Relaxed structures: amorphous Al40Si40Y20 oxynitride with 30% N

A learned potential made each cell by melting and quenching, and DFT then relaxed it at 0 K.

A cell of the glass, with its volume free (Al16N18O41Si16Y8), relaxed in r2SCAN+rVV10:
99
Lattice="10.8463 0 0 0 10.8463 0 0 0 10.8463" pbc="T T T"
N 6.541 3.894 0.129
O 8.941 5.28 0.346
Al 7.913 6.75 0.324
O 6.208 6.996 0.285
Si 2.3 3.756 0.4
O 4.955 9.468 0.526
Al 8.31 3.756 0.557
O 10.467 8.993 0.633
O 5.335 1.642 0.958
O 8.342 0.198 1.212
Si 9.767 1.024 1.233
Si 5.332 3.293 1.154
N 3.731 3.846 1.322
Al 0.938 9.904 1.253
O 0.97 3.839 1.439
Al 5.239 7.912 1.391
Y 3.738 0.166 1.606
N 9.285 2.637 1.604
Al 10.296 6.204 1.585
O 8.848 7.251 1.753
O 3.654 7.341 1.987
N 10.781 0.224 2.317
Y 9.06 9.223 2.421
Y 6.879 1.294 2.498
Si 10.581 3.489 2.481
O 6.522 8.498 2.536
O 0.75 7.126 2.564
Si 2.309 7.78 2.739
N 2.097 9.468 2.664
N 5.596 3.361 2.932
Si 3.811 3.331 2.966
N 9.942 4.955 2.972
O 3.192 1.836 3.171
O 5.264 10.654 3.307
O 0.162 2.665 3.824
Si 6.241 9.458 3.796
Al 0.826 10.36 3.759
O 7.679 10.445 3.904
O 3.007 4.248 4.026
O 5.005 6.357 4.17
O 10.51 9.067 4.225
O 2.301 7.133 4.327
Al 6.637 3.868 4.412
Si 9.137 5.312 4.403
N 7.474 5.613 4.368
N 7.778 2.325 4.541
Al 0.438 7.497 4.597
Al 3.458 5.824 4.701
Si 6.334 6.779 4.96
Si 7.875 0.736 5.154
Al 9.907 2.519 5.189
O 9.901 6.544 5.159
N 6.357 8.504 5.175
O 1.309 0.15 5.29
Y 2.229 2.154 5.262
O 9.491 0.726 5.471
O 9.244 4.173 5.693
O 5.988 3.887 6.111
O 3.777 5.292 6.294
O 0.823 8.043 6.271
N 6.839 0.394 6.427
O 0.367 2.644 6.502
O 3.7 1.796 6.608
O 6.285 6.371 6.614
Al 6.95 9.406 6.688
Y 10.699 10.051 6.726
Si 5.205 5.107 6.96
Y 7.63 2.648 7.193
N 8.685 8.755 7.172
Y 8.764 6.165 7.278
Si 1.109 7.373 7.712
Y 4.93 0.794 7.813
O 2.506 6.677 7.887
O 9.359 1.65 7.996
Si 10.799 2.362 8.072
O 10.831 6.179 8.084
O 1.069 1.192 8.538
O 7.674 4.519 8.498
N 6.414 9.176 8.542
O 6.063 2.518 8.703
N 5.024 5.073 8.662
Si 7.982 8.662 8.702
O 3.831 9.996 8.748
N 0.818 8.67 8.793
O 10.738 3.639 9.048
Al 3.463 6.014 9.223
Si 6.247 4.076 9.279
Al 0.582 5.18 9.52
Al 2.473 9.145 9.498
N 8.706 7.588 9.697
Al 5.001 8.928 9.669
O 3.657 7.726 9.866
N 2.294 4.853 10.012
Al 10.499 7.968 10.084
Si 1.289 0.994 10.163
O 10.572 1.077 10.657
O 2.238 2.167 10.767
O 0.221 6.431 10.781
N 2.042 10.447 10.766

A cell of the glass, with its volume free (Al16N18O41Si16Y8), relaxed in r2SCAN+rVV10:
99
Lattice="10.6392 0 0 0 10.6392 0 0 0 10.6392" pbc="T T T"
O 3.065 10.511 0.035
Al 10.405 8.346 0.13
Si 10.005 0.409 0.325
Al 6.869 5.001 0.291
Si 4.555 0.382 0.397
O 8.449 4.342 0.644
N 0.602 4.633 0.62
Si 7.567 7.777 0.836
N 10.327 1.93 1.047
O 5.668 3.968 1.005
N 6.393 6.619 1.12
N 9.21 7.197 1.131
O 5.393 9.893 1.099
O 3.804 7.354 1.152
O 4.407 1.652 1.38
N 10.266 9.781 1.441
Al 8.84 2.91 1.647
Al 9.748 5.389 1.579
O 3.155 4.159 1.672
Si 5.051 6.962 2.121
O 7.608 8.867 2.195
Al 1.552 4.488 2.262
O 7.621 2.011 2.483
Al 4.698 4.069 2.467
Al 9.343 8.624 2.477
Al 6.04 9.56 2.651
O 9.549 4.035 2.802
O 0.666 5.961 2.806
Al 4.234 1.123 3.08
Y 0.775 1.194 3.088
O 4.894 5.681 3.136
O 5.182 8.145 3.254
N 2.72 0.307 3.355
O 5.132 2.729 3.596
O 1.462 3.313 3.602
Si 6.643 1.828 3.73
N 5.849 0.31 3.815
O 2.003 7.99 3.779
Si 0.76 7.024 4.028
O 9.83 7.809 3.987
Al 2.265 9.58 4.4
O 8.539 5.682 4.689
O 0.565 10.046 4.751
O 10.016 1.6 4.87
Y 9.156 3.701 4.944
O 7.173 2.487 5.102
O 3.587 4.548 5.147
Al 2.114 3.552 5.246
Si 8.636 7.158 5.233
O 7.147 7.783 5.182
O 8.518 10.121 5.266
Y 4.936 6.45 5.373
Si 9.957 0.104 5.494
O 0.845 6.365 5.466
O 2.965 2.073 5.75
Y 6.492 9.755 5.848
O 3.149 9.618 5.98
Y 4.984 3.168 6.115
O 0.599 3.717 6.241
Al 3.299 0.63 6.596
O 6.226 4.966 6.554
O 9.413 7.446 6.617
O 5.071 0.845 6.927
N 3.305 6.651 6.974
Al 0.449 7.062 7.028
O 5.238 8.367 7.03
O 10.225 0.151 7.155
N 8.849 4.126 7.38
Al 3.358 8.415 7.403
O 1.212 8.632 7.624
Si 10.544 4.215 7.652
Si 7.166 4.352 7.831
O 3.514 3.956 7.927
N 6.688 2.647 8.011
Si 2.847 5.457 8.014
O 7.182 10.551 8.067
O 2.658 0.482 8.154
Y 8.882 1.824 8.213
N 0.874 5.565 8.173
Si 6.013 1.153 8.26
Si 0.167 9.72 8.34
O 0.026 3.032 8.821
Y 5.731 7.26 8.9
N 9.567 8.865 9.102
N 6.621 5.227 9.161
O 3.727 8.348 9.23
Si 8.104 9.743 9.402
N 0.573 0.165 9.644
Si 2.154 0.717 9.644
O 5.17 1.027 9.635
N 3.107 5.777 9.72
Al 1.192 5.822 10.033
N 8.532 0.592 10.11
N 7.127 8.566 10.053
O 2.215 2.288 10.159
Y 4.04 3.651 10.204
Si 2.981 7.433 10.388
Al 0.598 2.988 10.497
N 1.327 7.562 10.519

A cell of the glass, with its volume free (Al16N18O43Si17Y8), relaxed in r2SCAN+rVV10:
102
Lattice="10.6163 0 0 0 10.6163 0 0 0 10.6163" pbc="T T T"
Al 1.6 1.56 0.083
O 1.465 10.23 0.119
N 3.152 7.686 0.157
O 0.545 7.343 0.342
Si 1.928 6.488 0.467
O 4.213 4.511 0.796
O 6.23 6.366 0.839
N 10.541 2.393 0.913
Al 0.023 4.254 0.934
O 6.563 1.263 0.961
Al 2.888 9.305 0.982
N 4.255 10.523 1.278
O 8.877 7.932 1.364
Si 5.499 5.109 1.522
N 1.567 5.165 1.458
O 6.715 3.992 1.66
Y 10.326 9.535 1.772
Y 6.451 9.625 1.768
N 2.158 1.774 1.991
O 9.657 5.174 2.061
Al 6.375 2.362 2.324
Si 3.608 0.975 2.498
Si 0.56 2.13 2.494
Y 7.922 6.425 2.492
O 1.982 9.159 2.519
O 8.263 10.346 2.642
O 4.674 2.257 2.661
Y 3.069 3.992 2.788
O 4.987 5.508 3.068
O 6.262 7.92 3.052
O 10.303 0.965 3.239
Al 0.498 5.414 3.178
N 7.662 2.15 3.622
N 0.585 3.47 3.582
O 10.382 8.946 3.734
Si 8.718 0.767 3.794
O 2.125 5.681 3.926
N 3.303 0.302 4.042
Al 5.058 7.119 4
Si 2.684 9.334 4.034
O 7.791 4.972 4.215
O 3.66 8.074 4.17
O 10.102 6.471 4.471
Si 7.718 3.402 4.745
Si 9.679 8.082 4.793
O 3.584 2.914 5.014
O 8.099 8.085 4.963
Si 0.227 3.248 5.225
O 8.815 0.277 5.316
O 1.795 9.41 5.441
Al 2.74 1.328 5.469
O 9.168 3.154 5.588
Al 2.277 5.587 5.628
Al 7.08 5.583 5.752
N 5.857 6.969 5.796
N 6.407 3.773 5.861
O 0.697 4.694 5.878
Si 4.636 3.655 6.021
N 0.882 1.948 6.051
Al 6.851 8.617 6.089
O 5.619 9.895 6.148
N 3.892 5.168 6.288
Al 10.177 6.088 6.341
O 10.326 8.114 6.326
O 2.001 7.012 6.544
Si 1.33 8.463 6.664
O 8.446 5.807 6.762
Y 9.196 1.309 7.139
Si 4.855 6.32 7.053
O 2.925 1.095 7.191
O 6.904 1.374 7.214
O 4.693 2.961 7.475
Si 6.131 10.558 7.547
Si 1.588 1.881 7.683
N 7.399 9.297 7.802
Al 6.451 2.981 7.867
N 10.551 5.921 8.058
O 4.259 7.472 8.061
O 5.797 5.528 8.174
N 1.597 8.893 8.272
N 1.728 3.436 8.418
O 8.108 3.587 8.415
Al 8.866 5.263 8.482
N 0.571 0.972 8.734
Si 0.847 4.796 8.815
O 5.264 0.063 8.91
Al 2.737 7.606 8.931
Si 0.655 9.953 9.222
O 8.345 0.782 9.293
Y 3.834 3.822 9.303
Si 8.18 9.772 9.267
O 2.155 5.785 9.477
Y 6.189 7.343 9.52
O 5.912 2.699 9.617
O 8.262 6.521 9.585
N 9.755 9.229 9.651
O 10.169 4.447 9.897
O 3.31 1.878 10.143
Al 4.993 1.13 10.316
Y 8.098 2.553 10.438
Al 9.528 7.504 10.353
O 7.133 9.166 10.39

A cell of the glass, with its volume free (Al16N18O41Si16Y8), relaxed in r2SCAN+rVV10:
99
Lattice="10.744 0 0 0 10.744 0 0 0 10.744" pbc="T T T"
Al 1.64 3.706 0.157
N 10.575 3.39 0.305
O 4.498 4.91 0.399
Si 9.629 4.789 0.517
O 3.27 10.587 0.491
Si 10.017 1.834 0.725
O 10.193 9.252 1.014
O 0.683 0.871 1.326
Y 5.622 7.738 1.346
O 8.845 1.742 1.794
N 2.292 4.151 1.786
Si 3.68 5.073 1.839
O 3.532 6.752 1.899
Y 8.865 7.482 1.943
O 9.239 5.289 1.981
Si 0.305 10.093 2.181
O 6.758 6.206 2.345
O 7.278 8.856 2.264
N 1.713 9.356 2.846
Al 3.015 8.07 2.961
N 4.673 4.596 3.152
Al 1.357 4.059 3.346
N 4.713 8.926 3.263
Al 8.768 0.958 3.373
O 10.607 3.29 3.426
N 10.039 10.453 3.433
Al 6.452 9.633 3.537
O 7.032 0.516 3.637
Si 6.213 5.348 3.596
Y 3.509 0.1 3.74
O 4.682 1.902 3.769
O 1.512 5.646 4.041
O 7.3 4.198 4.069
Si 4.166 3.375 4.221
Al 9.137 3.757 4.224
O 9.133 7.712 4.334
O 2.547 3.174 4.546
O 3.022 7.583 4.716
O 8.708 2.099 4.766
O 5.761 6.365 4.827
Y 0.516 9.516 5.001
Y 6.589 2.072 5.131
Al 4.855 8.058 5.124
O 1.948 0.561 5.262
Si 1.974 6.458 5.332
N 6.742 9.017 5.314
O 4.968 3.611 5.623
Al 9.783 6.519 5.582
Si 8.349 8.574 5.569
N 9.633 4.768 5.67
O 0.631 7.283 5.789
N 4.46 10.075 5.893
Al 1.965 2.182 6.005
O 9.231 9.859 6.032
O 2.669 5.622 6.538
Si 6.026 9.994 6.586
O 8.589 7.36 6.656
O 4.606 7.503 6.8
Y 5.248 5.42 6.906
Al 2.984 10.493 6.959
N 6.77 0.728 7.116
N 1.007 3.307 7.061
Si 10.301 4.182 7.088
O 1.373 9.657 7.095
O 3.032 1.513 7.324
Y 9.164 0.452 7.831
Al 2.271 4.43 7.789
O 9.166 3.245 7.935
O 7.219 5.13 7.978
O 6.298 8.924 7.978
O 10.556 5.553 8.075
N 4.049 3.964 8.402
Al 4.581 8.127 8.438
O 3.584 9.643 8.512
Si 0.789 9.22 8.599
N 9.84 9.171 8.72
Si 6.484 1.099 8.832
Al 3.681 2.228 8.826
Si 7.9 3.902 8.786
Y 8.706 6.907 8.805
O 1.468 7.816 9.041
O 6.972 2.636 9.074
O 4.561 6.491 9.104
N 4.91 1.015 9.414
Al 0.836 6.281 9.418
O 1.282 10.512 9.425
N 2.124 5.056 9.641
Si 6.782 9.188 9.643
N 7.528 10.696 9.578
Si 3.872 5.132 9.655
Si 4.219 10.306 9.954
O 2.382 2.261 10.123
O 9.756 0.888 10.171
O 8.368 4.671 10.158
N 5.213 8.98 10.242
Al 9.188 9.819 10.349
N 7.831 8.135 10.433
O 10.288 6.221 10.62
Al 1.841 0.685 10.717

A cell of the glass, with its volume free (Al17N18O44Si16Y9), relaxed in r2SCAN+rVV10:
104
Lattice="10.7905 0 0 0 10.7905 0 0 0 10.7905" pbc="T T T"
Si 3.454 7.834 0.066
Al 7.796 6.345 0.159
O 0.24 6.437 0.193
Si 1.73 9.87 0.271
O 5.386 2.532 0.49
Al 9.367 8.85 0.526
O 6.304 5.875 0.732
O 1.021 0.418 0.816
Y 4.75 4.624 0.775
O 3.273 6.385 0.778
Al 1.727 5.553 0.886
N 9.452 4.121 1.144
Y 0.964 2.596 1.156
N 2.776 8.941 1.228
N 7.484 0.922 1.438
Si 10.015 5.689 1.363
N 8.943 7.057 1.56
O 2.55 4.187 1.713
Si 6.091 1.901 1.805
O 9.754 9.662 2.045
O 0.565 5.641 2.35
N 5.158 0.659 2.49
O 6.697 3.053 2.788
Al 6.852 10.5 2.836
Y 8.825 2.391 2.999
O 4.691 4.414 3.032
N 6.898 8.654 2.99
Si 2.727 8.963 2.987
O 0.136 2.016 3.083
Si 8.224 7.638 3.065
Si 3.123 4.034 3.25
N 1.202 8.265 3.443
Si 10.535 9.194 3.383
Si 3.926 1.08 3.539
N 2.84 2.365 3.524
O 2.629 10.677 3.47
Al 1.129 6.422 3.842
O 7.918 6.239 3.918
N 3.948 8.53 3.988
Al 1.266 1.136 4.082
O 9.411 8.219 4.074
O 7.537 0.68 4.173
N 2.579 5.346 4.21
Al 5.672 8.238 4.326
O 0.008 10.487 4.346
O 8.744 3.995 4.441
Y 6.324 4.439 4.525
Si 9.048 5.501 4.891
O 10.607 5.917 4.918
O 4.642 0.983 5.045
Al 6.416 1.142 5.458
O 5.818 6.829 5.477
O 5.932 9.561 5.576
O 1.7 0.931 5.795
O 1.355 3.646 5.756
Si 2.582 4.759 5.782
Y 3.651 9.857 5.809
O 6.787 2.825 5.929
N 3.828 3.748 6.401
O 8.631 5.669 6.449
Y 10.643 9.894 6.501
Al 2.405 2.342 6.648
O 2.115 5.886 6.861
O 8.735 9.138 6.935
Al 7.076 9.635 6.91
O 6.988 0.63 7.136
Y 10.783 4.81 7.137
Si 5.377 7.132 7.053
O 3.894 7.82 7.076
O 1.909 9.297 7.207
Al 2.164 7.496 7.631
O 3.356 1.013 7.708
Al 7.462 2.41 7.673
O 5.442 5.615 7.712
Si 4.738 4.139 7.779
N 9.302 3.033 7.864
N 6.43 8.187 7.92
N 0.146 7.189 7.973
Y 8.645 7.158 8.011
N 1.348 2.994 8.136
N 0.228 0.456 8.32
O 5.763 2.974 8.298
Al 2.015 10.77 8.268
Si 10.635 2.157 8.516
O 3.725 4.247 9.117
Si 2.285 3.468 9.435
O 2.425 7.575 9.521
Y 4.576 1.285 9.591
O 7.673 2.062 9.718
O 8.521 5.344 9.653
Al 0.599 7.542 9.671
Al 6.341 8.746 9.669
O 2.735 10.317 9.81
O 6.337 10.545 9.941
Al 9.006 3.532 10.127
Al 10.523 0.284 10.168
N 10.338 2.16 10.213
O 7.94 8.05 10.229
O 1.408 4.457 10.335
O 2.766 2.249 10.391
O 4.916 8.173 10.398
N 0.268 9.146 10.444
O 8.873 10.44 10.393
Si 7.608 0.667 10.568

A cell of the glass, with its volume free (Al16N18O41Si16Y8), relaxed in r2SCAN+rVV10:
99
Lattice="10.4477 0 0 0 10.4477 0 0 0 10.4477" pbc="T T T"
O 1.558 2.917 0.052
Y 9.428 6.05 0.136
Si 7.661 3.609 0.232
Si 2.638 4.197 0.215
O 6.409 10.271 0.215
Si 5.643 1.306 0.452
O 10.021 1.113 0.695
N 9.328 3.657 0.697
O 6.81 2.329 0.81
O 4.071 3.723 0.781
N 7.195 5.162 0.782
O 0.025 7.922 0.77
Si 7.102 9.019 1.228
O 1.966 5.133 1.38
N 3.27 8.897 1.417
Si 4.51 7.742 1.505
N 4.465 1.227 1.677
Al 9.307 0.713 2.243
Si 4.336 2.869 2.18
Y 1.697 7.393 2.198
O 8.22 9.749 2.17
N 5.931 8.419 2.287
O 9.886 5.608 2.356
Al 9.367 3.749 2.638
O 4.213 6.538 2.675
O 5.69 3.501 2.845
O 8.405 2.08 2.86
Y 6.336 5.703 2.857
Al 1.826 4.227 3.022
O 3.205 3.23 3.224
N 0.476 3.091 3.282
Y 4.079 9.995 3.495
O 10.41 0.354 3.577
Al 7.022 2.729 3.697
Si 9.61 6.533 3.66
O 0.06 7.843 3.652
O 7.95 4.327 3.76
O 8.041 6.958 3.753
O 2.632 8.363 4.019
O 6.079 0.602 4.164
O 1.801 5.594 4.17
Si 0.503 1.775 4.325
Y 7.347 9.056 4.332
O 1.995 1.161 4.797
O 9.875 5.518 4.948
Y 3.882 6.871 5.077
O 5.31 8.675 5.214
Y 0.933 9.265 5.158
O 6.589 2.733 5.369
Al 8.012 5.222 5.394
O 6.208 5.878 5.427
O 9.941 2.01 5.575
Si 6.268 1.221 5.71
Si 1.187 5.372 5.746
N 9.204 8.859 6.085
O 7.66 0.432 6.158
O 3.135 9.66 6.204
O 2.818 5.222 6.313
Al 2.447 0.821 6.52
O 8.245 6.568 6.596
N 0.781 6.821 6.639
O 0.74 4.046 6.681
O 8.254 4.037 6.725
N 5.093 0.904 6.843
O 0.861 0.132 6.907
Al 9.689 3.063 6.914
Si 9.578 7.435 6.928
Al 4.779 9.471 6.905
Al 6.445 6.892 7.056
Si 8.173 9.679 7.158
N 4.559 6.798 7.52
N 6.745 8.789 7.529
Al 3.983 5.006 7.631
N 5.15 3.642 7.694
N 2.777 2.043 7.844
Si 4.492 2.117 7.926
Al 6.878 4.099 7.875
Al 1.546 3.417 8.284
Al 0.121 0.579 8.355
Si 0.956 6.671 8.391
O 6.831 5.803 8.483
N 10.358 2.399 8.617
N 9.932 7.549 8.622
O 8.974 10.169 8.55
N 4.377 9.212 8.834
Si 3.95 7.555 8.941
O 2.309 7.305 9.034
O 7.652 3.244 9.125
O 2.889 4.543 9.07
O 0.548 5.225 9.066
Al 6.224 9.066 9.26
O 4.849 1.491 9.488
O 0.947 10.043 9.57
Al 10.044 8.909 9.822
Al 6.462 6.379 10.107
Y 3.001 10.442 10.243
Si 10.334 2.527 10.378
N 4.745 6.974 10.399
N 7.47 8.018 10.355
